Relaxed structures from a DFT study of interstitial F in amorphous In-Zn oxide (In:Zn = 1:2)

They can include metastable forms and reference structures, such as a clean host or a free molecule. Learned potentials proposed many of the starting structures, and made any amorphous part.

A periodic cell (FIn24O84Zn48, charge -1), relaxed in r2SCAN:
157
Lattice="12.443 0 0 0 12.443 0 0 0 12.443" pbc="T T T"
O 11.572 11.458 0.016
O 8.813 6.004 0.097
O 1.53 6.519 0.122
O 8.972 9.549 0.23
O 3.694 10.766 0.32
In 3.775 6.158 0.534
Zn 7.725 1.806 0.554
In 11.072 9.468 0.6
In 4.365 0.348 0.659
O 4.088 8.224 1.044
O 2.117 0.293 1.066
Zn 0.722 1.658 1.147
O 4.793 2.36 1.178
O 11.146 1.958 1.269
O 8.516 0.049 1.356
O 0.742 9.602 1.401
O 11.27 7.516 1.478
Zn 6.06 7.922 1.469
O 6.549 10.314 1.452
O 5.789 5.844 1.557
O 0.77 3.756 1.694
Zn 3.195 3.262 1.774
In 7.858 5.18 1.894
In 1.019 7.555 1.855
In 10.531 12.43 1.889
O 7.598 3.023 2.123
Zn 11.334 3.59 2.344
In 8.374 9.631 2.314
O 7.819 7.631 2.402
In 3.937 9.989 2.357
O 3.275 5.181 2.45
O 10.398 10.271 2.575
Zn 6.704 11.886 2.634
O 9.833 4.848 2.736
O 4.532 12.051 2.744
Zn 5.774 2.533 2.845
O 0.035 0.045 2.867
Zn 10.655 6.58 3.033
Zn 2.485 0.182 3.061
Zn 0.515 10.595 3.093
O 2.516 2.098 3.241
Zn 1.502 4.776 3.19
O 0.132 6.168 3.311
O 2.38 7.779 3.488
Zn 8.329 1.824 3.638
In 5.052 5.482 3.554
O 5.12 8.923 3.7
O 6.55 0.981 3.792
O 2.392 10.795 3.822
O 9.893 0.648 3.988
O 7.17 5.379 4.041
O 7.773 10.727 4.023
O 11.454 3.174 4.282
Zn 7.984 7.124 4.319
O 4.992 3.531 4.405
Zn 10.567 9.431 4.411
O 0.017 9.277 4.451
In 11.947 1.112 4.585
Zn 9.601 4.081 4.554
O 9.956 7.532 4.559
Zn 4.945 0.293 4.728
In 0.791 7.384 4.863
Zn 6.337 9.759 4.999
O 1.868 4.721 5.109
In 3.725 8.227 5.074
In 2.933 2.771 5.157
Zn 8.934 11.819 5.156
O 8.257 2.92 5.256
O 4.675 6.343 5.482
Zn 6.641 4.021 5.634
Zn 1.397 10.305 5.644
O 7.309 8.216 5.734
O 0.15 11.844 5.783
O 0.878 2.116 5.908
O 5.559 11.307 5.898
O 3.653 0.985 6.04
In 12.377 4.172 5.972
O 9.971 10.34 6.007
O 10.282 4.846 6.186
Zn 10.523 6.764 6.31
O 1.94 8.461 6.298
Zn 3.321 5.377 6.483
O 0.031 6.348 6.505
Zn 6.233 7.002 6.809
O 4.707 8.867 6.779
Zn 8.634 9.137 6.822
O 8.537 0.113 6.978
Zn 8.041 1.971 6.968
Zn 11.203 11.306 7.142
In 1.336 0.517 7.242
O 6.221 2.768 7.245
O 3.194 3.6 7.153
O 7.31 5.322 7.24
Zn 6.761 11.924 7.31
In 4.244 10.778 7.519
O 2.157 11.016 7.581
Zn 9.128 4.488 7.702
O 9.644 7.712 7.692
Zn 1.312 7.26 7.778
In 4.389 1.966 7.956
O 7.571 10.239 8.05
O 12.258 3.689 8.066
O 3.054 6.435 8.113
O 11.835 0.398 8.187
O 5.212 0.013 8.442
O 9.193 2.665 8.367
Zn 11.082 2.155 8.483
Zn 1.744 3.408 8.523
Zn 4.216 7.934 8.486
O 2.363 1.577 8.734
Zn 6.379 4.007 8.775
O 6.15 7.523 8.794
Zn 8.934 11.341 8.81
Zn 8.149 6.632 8.869
O 10.798 10.471 9.002
O 0.073 7.274 9.251
O 9.798 5.388 9.398
O 3.936 9.647 9.388
In 11.87 5.221 9.507
In 10.584 8.413 9.458
Zn 2.057 10.385 9.497
O 4.566 3.665 9.606
Zn 6.914 9.224 9.581
Zn 3.399 5.289 9.746
F 6.821 1.799 9.816
O 1.498 4.74 9.953
O 7.141 5.182 10.087
O 8.575 8.177 10.091
Zn 8.802 1.689 10.176
Zn 5.639 0.117 10.381
O 10.88 1.666 10.369
In 11.406 12.102 10.384
O 1.133 11.857 10.479
O 8.957 12.128 10.535
Zn 5.953 6.538 10.637
Zn 2.03 1.185 10.651
O 6.16 10.584 10.768
O 4.051 6.723 10.916
Zn 8.742 4.669 11.032
O 3.948 1.034 11.103
Zn 0.873 7.717 11.081
O 1.917 9.295 11.116
Zn 4.408 2.909 11.418
O 11.335 8.102 11.405
In 4.446 9.218 11.496
O 11.518 4.748 11.625
O 0.891 2.291 11.717
O 8.832 2.893 11.775
Zn 10.891 2.743 11.939
O 6.304 7.998 11.889
Zn 8.261 7.837 11.981
In 1.166 4.343 12.073
In 7.677 11.233 12.143
O 6.387 0.505 12.265
O 3.264 4.184 12.337
Zn 10.767 6.376 12.425
In 1.507 10.997 12.415

A periodic cell (FIn24O84Zn48, charge -1), relaxed in HSE06:
157
Lattice="12.443 0 0 0 12.443 0 0 0 12.443" pbc="T T T"
O 11.569 11.443 0.012
O 8.808 5.999 0.116
O 1.531 6.529 0.13
O 8.979 9.558 0.224
O 3.685 10.763 0.323
In 3.775 6.173 0.537
Zn 7.739 1.806 0.555
In 11.069 9.465 0.596
In 4.358 0.344 0.658
O 4.102 8.236 1.036
O 2.104 0.278 1.056
Zn 0.724 1.663 1.13
O 4.771 2.349 1.179
O 8.544 0.054 1.343
O 11.155 1.956 1.269
O 0.735 9.6 1.395
O 6.571 10.323 1.43
O 11.275 7.521 1.472
Zn 6.066 7.923 1.468
O 5.796 5.852 1.569
O 0.783 3.769 1.696
Zn 3.192 3.278 1.777
In 1.012 7.563 1.849
In 7.859 5.176 1.909
In 10.54 12.432 1.893
O 7.595 3.031 2.119
In 8.376 9.652 2.298
Zn 11.35 3.58 2.359
O 7.822 7.664 2.403
In 3.904 9.986 2.36
O 3.288 5.199 2.45
O 10.392 10.272 2.566
Zn 6.689 11.881 2.62
O 9.836 4.846 2.744
O 4.525 12.037 2.731
Zn 5.77 2.529 2.834
O 0.021 0.048 2.879
Zn 2.483 0.189 3.042
Zn 10.661 6.579 3.027
Zn 0.508 10.596 3.082
O 2.521 2.102 3.247
Zn 1.514 4.802 3.192
O 0.143 6.191 3.307
O 2.369 7.803 3.482
Zn 8.319 1.819 3.64
In 5.059 5.479 3.553
O 5.085 8.944 3.708
O 6.543 0.976 3.777
O 2.382 10.803 3.806
O 9.897 0.65 3.993
O 7.17 5.394 4.033
O 7.769 10.727 4.01
O 11.462 3.165 4.295
Zn 7.985 7.143 4.311
O 4.995 3.541 4.394
Zn 10.559 9.432 4.407
O 0.007 9.294 4.455
In 11.945 1.106 4.592
Zn 9.614 4.079 4.566
O 9.96 7.529 4.557
Zn 4.957 0.281 4.734
In 0.782 7.417 4.848
Zn 6.332 9.762 4.982
O 1.863 4.694 5.111
In 3.72 8.22 5.08
In 2.922 2.763 5.157
Zn 8.928 11.817 5.155
O 8.259 2.921 5.253
O 4.664 6.344 5.468
Zn 6.639 4.009 5.629
Zn 1.405 10.317 5.63
O 7.302 8.223 5.734
O 0.154 11.848 5.793
O 0.871 2.1 5.915
O 5.543 11.29 5.91
O 3.671 1.005 6.026
In 12.383 4.168 5.973
O 9.964 10.342 6.005
O 10.3 4.841 6.194
Zn 10.53 6.761 6.308
O 1.934 8.468 6.284
Zn 3.317 5.372 6.482
O 0.042 6.352 6.468
Zn 6.235 7.007 6.81
O 4.676 8.86 6.795
Zn 8.637 9.128 6.826
O 8.509 0.108 6.977
Zn 8.041 1.972 6.972
O 3.197 3.593 7.145
Zn 11.216 11.285 7.142
In 1.319 0.514 7.258
O 6.216 2.765 7.25
O 7.315 5.322 7.251
Zn 6.746 11.899 7.321
In 4.239 10.763 7.535
O 2.167 11.029 7.585
Zn 9.145 4.478 7.708
O 9.657 7.709 7.695
Zn 1.299 7.246 7.764
In 4.385 1.957 7.934
O 12.262 3.699 8.064
O 3.044 6.434 8.112
O 7.583 10.233 8.061
O 11.831 0.386 8.191
O 5.19 0.003 8.439
O 9.208 2.652 8.362
Zn 11.098 2.151 8.493
Zn 1.75 3.407 8.518
Zn 4.209 7.933 8.51
O 2.364 1.573 8.723
Zn 6.357 4.024 8.766
O 6.145 7.52 8.794
Zn 8.945 11.346 8.803
Zn 8.152 6.615 8.877
O 10.804 10.459 9.006
O 0.056 7.256 9.245
O 9.808 5.375 9.403
O 3.937 9.646 9.422
In 11.873 5.212 9.516
In 10.58 8.406 9.457
Zn 2.056 10.4 9.506
O 4.557 3.657 9.601
Zn 6.929 9.213 9.583
F 6.837 1.745 9.812
Zn 3.389 5.289 9.756
O 1.492 4.734 9.958
O 7.137 5.179 10.092
O 8.583 8.158 10.092
Zn 8.821 1.682 10.173
Zn 5.635 0.117 10.386
O 10.9 1.649 10.375
In 11.404 12.089 10.389
O 1.122 11.87 10.489
O 8.972 12.12 10.534
Zn 2.032 1.182 10.647
Zn 5.956 6.545 10.637
O 6.182 10.589 10.772
O 4.058 6.705 10.926
Zn 8.732 4.671 11.042
O 3.95 1.032 11.115
Zn 0.856 7.72 11.08
O 1.859 9.315 11.107
Zn 4.394 2.913 11.421
O 11.316 8.1 11.4
In 4.5 9.255 11.516
O 11.532 4.751 11.626
O 0.915 2.312 11.718
O 8.842 2.887 11.764
Zn 10.899 2.739 11.936
O 6.31 8.008 11.884
Zn 8.268 7.844 11.987
In 1.174 4.352 12.079
In 7.693 11.249 12.142
O 6.385 0.497 12.292
O 3.266 4.204 12.341
Zn 10.763 6.376 12.422
In 1.496 10.99 12.409
